Relaxed point defects in Cu6InGe (Pmm2)

Each is one defect in a periodic cell, named by the atoms that it adds and removes. Nearby atoms may have rearranged, and its site needn't be the most stable one. Unless it was free, the lattice is the bulk crystal's, which may come from another functional.

One interstitial H atom (Cu24Ge4HIn4), relaxed in r2SCAN with the lattice free:
33
Lattice="0 -10.9424 -9.2703 4.1989 16.4136 13.9055 0 -21.8849 -9.2704" pbc="T T T"
Cu 0.035 -28.697 -16.233
In 0.19 -24.648 -13.96
Cu 0.024 -23.226 -11.597
Cu 0.039 -20.653 -11.584
Cu 0.039 -17.7 -11.584
Cu 2.129 -22.921 -10.184
Cu 0.028 -16.425 -9.252
In 0.283 -13.705 -9.293
Ge 2.129 -16.475 -7.779
Cu 2.129 -19.177 -7.691
Cu 0.035 -9.656 -6.962
Cu 0.02 -15.182 -6.948
Cu 0.02 -12.229 -6.948
Cu 2.129 -15.39 -5.466
Cu 2.129 -12.021 -5.466
Cu 0.031 -10.954 -4.617
Cu 0.031 -5.515 -4.617
H 2.129 -8.234 -4.511
Ge 2.129 -10.925 -3.158
Ge 2.129 -5.543 -3.158
Cu 2.129 -13.705 -2.753
Cu 2.129 -8.234 -2.844
Cu 0.024 -4.185 -2.327
Cu 2.129 -4.49 -0.914
Cu 2.129 -9.533 -0.735
Cu 2.129 -6.936 -0.735
Cu 0.028 -0.043 0.018
Ge 2.129 0.006 1.491
Cu 2.129 -2.763 1.996
Cu 2.129 1.376 3.75
Cu 2.129 4.04 3.75
In 4.068 -2.763 4.581
In 3.975 8.179 9.248
